Relaxed structures from a DFT study of the midpoint of the slip by 1/6[11-2] on (111) in a random fcc Ag0.917Sn0.083 alloy

They can include metastable forms and reference structures, such as a clean host or a free molecule. Learned potentials proposed many of the starting structures, and made any amorphous part.

The alloy (Ag66Sn6), relaxed in r2SCAN with the slip held at 50% of its length:
72
Lattice="8.7954 -5.078 0 0 10.1561 0 0.733 0.4232 14.4353" pbc="T T T"
Ag 5.867 -1.686 1.204
Ag 8.772 -1.694 1.21
Ag 1.451 0.822 1.227
Ag 7.368 0.867 1.233
Sn 2.942 3.377 1.206
Ag 5.928 3.383 1.201
Ag 8.821 3.388 1.214
Ag 4.413 5.933 1.17
Ag 7.364 5.909 1.167
Ag 1.462 5.951 1.203
Ag 2.925 8.461 1.222
Ag 4.42 0.835 1.254
Ag 8.821 -3.39 3.619
Ag 4.392 -0.808 3.619
Ag 7.344 -0.801 3.602
Ag 2.938 1.671 3.629
Ag 5.885 1.695 3.621
Ag 8.795 1.714 3.591
Ag 1.426 4.235 3.583
Ag 4.434 4.205 3.589
Ag 7.36 4.212 3.602
Ag 2.906 6.847 3.555
Sn 5.893 6.794 3.565
Ag 1.461 9.333 3.612
Sn 2.902 5.175 5.9
Ag 7.33 -2.519 6.02
Ag 2.924 0.007 5.998
Ag 5.861 0.021 6.01
Ag 8.748 0.021 5.985
Ag 1.422 2.518 5.984
Ag 4.426 2.521 5.979
Ag 7.33 2.546 5.995
Ag 5.894 5.071 6.006
Ag 8.793 5.083 6.012
Ag 1.428 7.677 6.002
Ag 4.405 7.683 6.036
Ag 5.859 -1.688 8.397
Ag 8.752 -1.693 8.396
Ag 1.421 0.806 8.389
Ag 4.425 0.816 8.376
Ag 7.324 0.845 8.384
Sn 2.925 3.382 8.4
Ag 5.895 3.383 8.388
Ag 8.771 3.383 8.381
Ag 7.315 5.927 8.383
Ag 1.421 5.959 8.409
Ag 4.421 5.96 8.405
Ag 2.913 8.466 8.395
Ag 8.735 -3.418 10.787
Ag 4.394 -0.899 10.767
Ag 7.329 -0.864 10.755
Ag 5.896 1.689 10.758
Ag 8.808 1.688 10.761
Ag 1.444 4.248 10.818
Ag 7.322 4.221 10.772
Ag 4.444 4.26 10.795
Ag 2.934 6.773 10.8
Ag 5.857 6.768 10.775
Ag 1.402 9.246 10.784
Sn 2.899 1.577 10.916
Ag 5.109 -2.162 13.244
Ag 8.065 -2.153 13.24
Ag 5.162 2.966 13.234
Ag 8.107 2.983 13.238
Ag 0.771 5.519 13.245
Ag 3.668 5.502 13.225
Ag 6.602 5.487 13.216
Ag 0.72 0.401 13.265
Ag 3.663 0.359 13.344
Sn 6.629 0.412 13.264
Ag 2.165 2.964 13.276
Ag 2.199 8.028 13.257

The alloy (Ag66Sn6), relaxed in r2SCAN with the slip held at 50% of its length:
72
Lattice="8.7953 -5.078 0 0 10.156 0 -0.7329 0.4232 14.4396" pbc="T T T"
Ag 5.116 -1.261 1.344
Ag 8.056 -1.276 1.305
Ag 6.626 1.218 1.331
Ag 0.747 1.263 1.31
Ag 2.178 3.81 1.349
Sn 8.064 3.789 1.3
Ag 0.769 6.314 1.331
Ag 6.532 6.375 1.331
Ag 2.229 -1.283 1.365
Ag 3.662 1.24 1.404
Ag 5.096 3.847 1.403
Ag 3.646 6.361 1.353
Ag 6.581 -0.397 3.734
Ag 2.213 2.103 3.71
Ag 5.177 2.085 3.685
Ag 0.74 4.7 3.729
Ag 3.651 4.684 3.722
Sn 8.066 -2.928 3.758
Ag 0.763 -0.438 3.764
Ag 3.672 -0.44 3.75
Ag 8.078 2.114 3.754
Ag 6.586 4.655 3.758
Ag 2.204 7.198 3.753
Ag 5.093 7.202 3.754
Ag 2.189 0.378 6.14
Ag 5.151 0.382 6.133
Ag 8.061 0.437 6.113
Sn 3.734 2.928 6.058
Ag 0.712 2.968 6.142
Ag 6.646 2.966 6.125
Ag 5.139 5.536 6.136
Ag 2.188 5.554 6.123
Ag 0.734 8.046 6.138
Ag 3.656 8.041 6.145
Ag 6.57 -2.102 6.161
Ag 8.061 5.488 6.169
Ag 6.59 -3.801 8.534
Ag 5.116 -1.283 8.522
Ag 8.003 -1.27 8.525
Ag 0.707 1.242 8.544
Ag 3.641 1.216 8.521
Ag 6.627 1.251 8.476
Ag 5.165 3.849 8.51
Ag 8.069 3.821 8.521
Ag 0.71 6.402 8.52
Ag 3.674 6.388 8.545
Ag 2.186 8.881 8.536
Sn 2.107 3.852 8.58
Ag 5.137 -2.958 10.925
Ag 8.055 -2.975 10.922
Ag 3.658 -0.463 10.919
Ag 6.628 -0.479 10.916
Ag 0.743 -0.429 10.92
Ag 2.164 2.075 10.949
Sn 5.214 2.066 10.881
Ag 8.134 2.12 10.913
Ag 3.679 4.7 10.937
Ag 6.615 4.683 10.908
Ag 2.217 7.212 10.932
Ag 0.705 4.678 10.973
Ag 8.066 -4.646 13.264
Ag 3.672 -2.111 13.332
Ag 6.589 -2.135 13.307
Ag 2.19 0.399 13.345
Ag 5.168 0.358 13.324
Ag 8.07 0.415 13.332
Ag 6.647 2.94 13.282
Ag 0.666 2.97 13.309
Ag 5.113 5.536 13.313
Ag 2.16 5.555 13.326
Ag 0.772 8.047 13.306
Sn 3.589 2.987 13.41

The alloy (Ag66Sn6), relaxed in r2SCAN with the slip held at 50% of its length:
72
Lattice="8.7953 -5.078 0 0 10.156 0 0 -0.8463 14.4373" pbc="T T T"
Ag 7.31 -4.182 1.232
Ag 8.787 -1.674 1.246
Ag 1.463 0.875 1.232
Sn 8.793 3.347 1.217
Ag 2.946 -1.707 1.257
Ag 5.843 -1.695 1.251
Ag 4.385 0.817 1.278
Ag 7.326 0.783 1.25
Ag 2.904 3.401 1.321
Ag 5.868 3.384 1.296
Ag 1.49 5.883 1.273
Ag 4.402 5.931 1.273
Ag 4.394 -1.7 3.715
Ag 7.305 -1.652 3.715
Ag 2.928 0.848 3.692
Ag 5.891 0.831 3.667
Ag 1.47 3.449 3.738
Ag 4.41 3.414 3.71
Ag 0.008 5.905 3.742
Ag 2.952 5.927 3.737
Ag 5.85 5.938 3.731
Sn 0.003 0.885 3.771
Ag 7.333 3.357 3.756
Ag 1.485 8.414 3.756
Ag 2.92 -0.89 6.116
Ag 5.874 -0.887 6.115
Ag 8.789 -0.844 6.112
Ag 1.449 1.706 6.147
Sn 4.459 1.663 6.053
Ag 7.377 1.694 6.115
Ag 2.931 4.28 6.111
Ag 5.878 4.273 6.121
Ag 1.468 6.767 6.127
Ag 4.391 6.772 6.125
Ag 7.301 -3.367 6.16
Ag 0.003 9.299 6.156
Ag 5.846 -2.552 8.511
Ag 8.731 -2.543 8.528
Ag 4.374 -0.052 8.502
Ag 1.439 -0.026 8.53
Ag 7.365 -0.02 8.456
Ag 5.895 2.585 8.49
Ag 1.446 5.129 8.506
Ag 4.407 5.12 8.529
Ag 7.327 5.084 8.524
Ag 0.006 7.627 8.503
Ag 2.919 7.614 8.516
Sn 2.84 2.584 8.59
Sn 5.955 0.801 10.835
Ag 8.789 -4.242 10.922
Ag 4.388 -1.735 10.896
Ag 7.349 -1.743 10.919
Ag 2.9 0.8 10.935
Ag 4.422 3.437 10.923
Ag 7.357 3.412 10.896
Ag 0.065 5.929 10.897
Ag 2.949 5.937 10.914
Ag 5.876 5.928 10.909
Ag 1.469 8.457 10.901
Ag 1.43 3.405 10.969
Ag 7.327 -3.381 13.298
Ag 2.917 -0.887 13.304
Ag 5.864 -0.895 13.314
Ag 1.418 1.691 13.31
Ag 7.347 1.679 13.278
Ag 0.006 4.229 13.313
Ag 8.793 4.242 13.27
Ag 2.921 4.272 13.311
Ag 5.875 4.275 13.31
Ag 1.494 6.752 13.265
Ag 4.405 6.769 13.3
Sn 4.336 1.722 13.373

The alloy (Ag66Sn6), relaxed in r2SCAN with the slip held at 50% of its length:
72
Lattice="8.7953 -5.078 0 0 10.156 0 0.7329 0.4232 14.4382" pbc="T T T"
Ag 5.849 -1.697 1.235
Ag 8.794 -1.694 1.233
Ag 1.474 0.848 1.242
Ag 7.325 0.792 1.237
Sn 8.805 3.359 1.223
Ag 1.483 5.896 1.244
Ag 4.391 5.942 1.247
Ag 7.296 5.954 1.229
Ag 2.952 8.455 1.249
Ag 4.389 0.811 1.257
Ag 2.906 3.409 1.294
Ag 5.85 3.4 1.265
Ag 4.401 -0.861 3.633
Ag 7.322 -0.835 3.639
Ag 5.874 1.642 3.566
Ag 2.967 1.69 3.625
Ag 7.312 4.233 3.639
Ag 1.492 4.285 3.646
Ag 4.39 4.255 3.607
Ag 5.823 6.77 3.638
Sn 8.806 -3.348 3.714
Ag 8.793 1.689 3.659
Ag 2.933 6.784 3.651
Ag 1.507 9.313 3.701
Sn 5.198 2.935 6.013
Ag 5.117 -2.118 6.111
Ag 3.633 0.374 6.099
Ag 6.598 0.394 6.094
Ag 2.162 2.956 6.102
Ag 8.129 2.984 6.109
Ag 0.736 5.51 6.096
Ag 3.66 5.527 6.08
Ag 6.619 5.542 6.115
Ag 2.207 8.027 6.124
Ag 8.038 -2.082 6.164
Ag 0.743 0.417 6.169
Ag 8.095 1.248 8.439
Ag 8.054 -3.799 8.521
Ag 3.656 -1.271 8.506
Ag 6.577 -1.277 8.498
Ag 2.171 1.248 8.522
Ag 5.097 1.223 8.477
Ag 0.673 3.809 8.515
Ag 6.632 3.851 8.473
Ag 2.185 6.391 8.501
Ag 5.138 6.386 8.509
Ag 0.749 8.894 8.508
Sn 3.569 3.845 8.563
Sn 6.688 2.069 10.815
Ag 6.607 -2.955 10.898
Ag 5.12 -0.461 10.882
Ag 8.083 -0.475 10.907
Ag 2.204 -0.431 10.897
Ag 0.726 2.106 10.912
Ag 3.631 2.072 10.919
Ag 5.156 4.709 10.904
Ag 8.089 4.68 10.887
Ag 0.795 7.192 10.891
Ag 3.68 7.208 10.901
Ag 2.168 4.672 10.958
Ag 5.134 -2.115 13.286
Ag 8.062 -2.117 13.295
Ag 0.728 0.44 13.261
Ag 3.652 0.384 13.294
Ag 6.602 0.373 13.3
Ag 2.155 2.956 13.305
Sn 5.073 2.991 13.349
Ag 8.083 2.955 13.277
Ag 0.733 5.487 13.306
Ag 3.651 5.545 13.292
Ag 6.607 5.545 13.288
Ag 2.223 8.025 13.256

The alloy (Ag66Sn6), relaxed in r2SCAN with the slip held at 50% of its length:
72
Lattice="8.7953 -5.078 0 0 10.156 0 -0.7329 0.4232 14.4352" pbc="T T T"
Ag 7.301 -4.21 1.209
Ag 2.959 -1.703 1.223
Ag 5.85 -1.699 1.225
Ag 1.485 0.848 1.22
Ag 7.322 0.797 1.241
Ag -0.006 3.391 1.206
Ag 1.484 5.898 1.227
Ag 4.394 5.935 1.244
Sn -0.002 8.427 1.204
Ag 4.398 0.821 1.268
Ag 2.896 3.413 1.299
Ag 5.845 3.401 1.273
Ag 1.507 -0.861 3.649
Ag 4.404 -0.861 3.615
Ag 7.316 -0.827 3.624
Ag 2.957 1.688 3.621
Ag 5.887 1.671 3.605
Ag 4.393 4.249 3.623
Ag 7.313 4.232 3.644
Ag 1.458 4.29 3.642
Ag 0.013 6.767 3.647
Ag 2.945 6.774 3.632
Ag 5.837 6.77 3.631
Sn 0 1.725 3.657
Ag 5.885 -0.053 6
Ag 2.938 -0.036 6.032
Sn 4.468 2.509 6.025
Ag 7.393 2.546 6.004
Ag 1.441 2.553 6.025
Ag -0.028 5.106 6.036
Ag 2.915 5.129 5.997
Ag 5.867 5.102 6.033
Ag 1.474 7.628 6.024
Ag 4.39 7.612 6.008
Ag 0.009 10.143 6.046
Ag 7.293 -2.538 6.065
Ag 6.638 1.242 8.42
Ag 5.125 -1.299 8.464
Ag 7.994 -1.267 8.505
Ag 3.64 1.218 8.494
Ag 0.715 1.253 8.495
Ag 5.155 3.849 8.502
Ag 8.069 3.826 8.48
Sn 2.109 3.864 8.49
Ag 6.596 6.345 8.507
Ag 0.697 6.414 8.491
Ag 3.667 6.378 8.491
Ag 2.191 8.881 8.492
Sn 5.226 2.059 10.821
Ag 5.139 -2.962 10.879
Ag 8.059 -2.968 10.891
Ag 3.659 -0.47 10.869
Ag 6.614 -0.477 10.894
Ag 0.742 -0.42 10.874
Ag 2.17 2.086 10.895
Ag 8.118 2.123 10.882
Ag 0.711 4.673 10.912
Ag 3.676 4.701 10.889
Ag 6.624 4.683 10.877
Ag 2.21 7.205 10.887
Ag 8.064 -4.639 13.243
Ag 0.757 8.03 13.236
Ag 3.669 -2.119 13.272
Ag 6.594 -2.12 13.273
Ag 2.193 0.39 13.274
Ag 5.136 0.369 13.298
Ag 8.067 0.409 13.282
Ag 0.69 2.96 13.28
Ag 6.612 2.952 13.268
Ag 2.181 5.541 13.278
Ag 5.138 5.545 13.273
Sn 3.602 2.994 13.356

The alloy (Ag66Sn6), relaxed in r2SCAN with the slip held at 50% of its length:
72
Lattice="8.7953 -5.078 0 0 10.156 0 0 -0.8463 14.4332" pbc="T T T"
Ag 7.299 -4.212 1.201
Ag 2.957 -1.705 1.219
Ag 5.851 -1.693 1.206
Ag 8.791 -1.69 1.209
Ag 1.477 0.845 1.213
Ag 4.393 0.817 1.244
Ag 7.325 0.795 1.209
Ag 5.846 3.402 1.247
Sn 8.793 3.353 1.175
Ag 1.485 5.898 1.229
Ag 4.395 5.943 1.236
Ag 2.902 3.41 1.278
Ag 5.838 -3.373 3.622
Ag 1.496 -0.866 3.639
Ag 4.401 -0.865 3.605
Ag 7.31 -0.82 3.612
Ag 2.949 1.676 3.593
Ag 5.893 1.668 3.562
Ag 7.318 4.233 3.628
Ag 1.471 4.283 3.631
Ag 4.402 4.261 3.597
Ag 0.005 6.768 3.631
Ag 2.944 6.771 3.634
Sn 0.002 1.725 3.665
Sn 4.455 2.502 5.948
Ag 8.793 -5.093 6.048
Ag 4.392 -2.537 6.011
Ag 2.923 -0.044 6.014
Ag 5.878 -0.045 5.999
Ag 1.454 2.546 6.041
Ag 7.368 2.55 5.993
Ag 0.001 5.091 5.995
Ag 2.931 5.124 6.01
Ag 5.872 5.117 6.012
Ag 1.463 7.623 6.004
Ag 7.311 -2.524 6.05
Ag 7.366 0.847 8.322
Ag 7.322 -4.238 8.425
Ag 2.917 -1.694 8.399
Ag 5.86 -1.721 8.391
Ag 8.744 -1.697 8.425
Ag 1.439 0.807 8.42
Ag 4.376 0.794 8.385
Ag 5.884 3.42 8.402
Ag 8.786 3.391 8.393
Ag 1.449 5.996 8.385
Ag 4.398 5.975 8.423
Sn 2.85 3.435 8.5
Sn 5.945 0.797 10.774
Ag 0.052 5.928 10.849
Ag 1.473 8.47 10.849
Ag 7.346 -1.764 10.889
Ag 4.397 -1.744 10.85
Ag 0.009 0.841 10.881
Ag 2.912 0.811 10.872
Ag 4.419 3.438 10.888
Ag 7.356 3.425 10.854
Ag 5.878 5.926 10.875
Ag 2.935 5.953 10.883
Ag 1.43 3.385 10.951
Ag 7.342 1.686 13.233
Ag 1.484 6.756 13.223
Ag 0.002 9.325 13.226
Ag 7.333 -3.392 13.27
Ag 2.924 -0.885 13.261
Ag 5.864 -0.892 13.264
Ag 1.427 1.682 13.281
Sn 4.34 1.729 13.326
Ag -0.001 4.218 13.279
Ag 2.917 4.277 13.275
Ag 5.872 4.275 13.26
Ag 4.404 6.768 13.263

The alloy (Ag66Sn6), relaxed in r2SCAN with the slip held at 50% of its length:
72
Lattice="8.7953 -5.078 0 0 10.156 0 0.7329 0.4232 14.4437" pbc="T T T"
Ag 5.853 -1.697 1.19
Ag 8.789 -1.684 1.194
Ag 1.475 0.847 1.198
Ag 4.387 0.813 1.231
Ag 7.317 0.802 1.201
Ag 5.854 3.402 1.236
Sn 8.794 3.355 1.174
Ag 1.487 5.9 1.208
Ag 4.4 5.936 1.207
Ag 7.298 5.944 1.17
Ag 2.96 8.445 1.207
Ag 2.902 3.411 1.26
Sn 8.793 -3.358 3.637
Ag 4.403 -0.862 3.594
Ag 7.309 -0.819 3.601
Ag 2.948 1.679 3.583
Ag 5.891 1.667 3.552
Ag 8.8 1.689 3.621
Ag 7.318 4.233 3.614
Ag 1.473 4.282 3.611
Ag 4.4 4.263 3.577
Ag 2.945 6.774 3.615
Ag 5.837 6.782 3.597
Ag 1.503 9.287 3.627
Sn 4.46 2.515 5.936
Ag 7.302 -2.524 6.031
Ag 2.923 -0.041 5.999
Ag 5.877 -0.041 5.993
Ag 8.793 0.01 5.982
Ag 1.447 2.548 6.02
Ag 7.374 2.544 5.987
Ag 2.929 5.125 5.986
Ag 5.875 5.116 5.992
Ag 8.794 5.06 6.027
Ag 1.467 7.616 5.995
Ag 4.393 7.618 5.999
Ag 7.362 0.833 8.336
Ag 5.843 -1.7 8.388
Ag 8.731 -1.688 8.399
Ag 1.429 0.817 8.398
Ag 4.367 0.792 8.382
Ag 5.906 3.429 8.377
Ag 8.806 3.391 8.377
Ag 7.323 5.938 8.388
Ag 1.446 5.969 8.381
Ag 4.411 5.959 8.401
Ag 2.918 8.455 8.386
Sn 2.849 3.431 8.483
Sn 5.933 1.641 10.726
Ag 8.779 -3.376 10.795
Ag 4.365 -0.885 10.786
Ag 7.345 -0.878 10.79
Ag 2.869 1.629 10.822
Ag 8.866 1.698 10.78
Ag 4.447 4.272 10.811
Ag 7.394 4.274 10.755
Ag 2.956 6.768 10.78
Ag 5.881 6.787 10.773
Ag 1.469 9.292 10.777
Ag 1.44 4.243 10.857
Ag 5.131 -2.131 13.248
Ag 0.742 0.445 13.202
Ag 8.091 2.973 13.224
Ag 6.62 5.538 13.229
Ag 2.217 8.013 13.209
Ag 8.059 -2.109 13.254
Ag 3.634 0.371 13.276
Ag 6.595 0.385 13.273
Ag 2.162 2.954 13.276
Sn 5.098 3.004 13.336
Ag 0.72 5.499 13.275
Ag 3.636 5.527 13.255
